Relaxed structures from a DFT study of the gas-phase oxidative addition WCp2 + SiH2Cl2 → WH(SiHCl2)Cp2

They can include metastable forms and fragments. Learned potentials proposed many of the starting structures.

A free molecule (10 C, 2 Cl, 12 H, 1 Si and 1 W atoms, singlet), relaxed in ωB97X-D3(BJ):
26
pbc="F F F"
W -0.168 -0.113 0.131
C -0.519 1.292 1.923
H -1.417 1.899 2.018
C -0.366 -0.056 2.382
H -1.089 -0.625 2.961
C 0.974 -0.447 2.042
H 1.434 -1.403 2.286
C 1.622 0.64 1.37
H 2.642 0.662 0.991
C 0.698 1.714 1.317
H 0.903 2.699 0.9
C 0.55 -2.192 -0.324
H 1.148 -2.77 0.378
C -0.886 -2.194 -0.399
H -1.573 -2.783 0.205
C -1.234 -1.355 -1.501
H -2.242 -1.12 -1.835
C -0.042 -0.847 -2.089
H 0.014 -0.203 -2.964
C 1.069 -1.344 -1.357
H 2.115 -1.143 -1.58
Cl -1.843 1.789 -2.825
Si -0.434 1.897 -1.28
H -0.873 3.141 -0.596
Cl 1.322 2.502 -2.257
H -1.805 0.36 0.105

The reactants' complex (10 C, 2 Cl, 12 H, 1 Si and 1 W atoms, triplet), relaxed in ωB97X-D3(BJ):
26
pbc="F F F"
W 0.509 -0.48 -0.347
C 0.3 -2.639 -0.849
H 0.976 -3.184 -1.506
C 0.392 -2.557 0.586
H 1.176 -2.989 1.206
C -0.758 -1.859 1.061
H -0.971 -1.624 2.104
C -1.561 -1.498 -0.053
H -2.501 -0.948 -0.013
C -0.92 -1.973 -1.244
H -1.32 -1.905 -2.254
C 1.476 1.521 0.394
H 1.334 1.931 1.394
C 2.486 0.589 0.005
H 3.28 0.207 0.644
C 2.308 0.302 -1.397
H 2.967 -0.303 -2.017
C 1.17 1.065 -1.853
H 0.797 1.118 -2.875
C 0.671 1.813 -0.739
H -0.183 2.489 -0.756
Cl -3.168 1.991 -0.059
Si -2.347 2.086 1.807
H -1.557 0.87 2.052
H -3.441 2.271 2.779
Cl -1.113 3.708 1.927
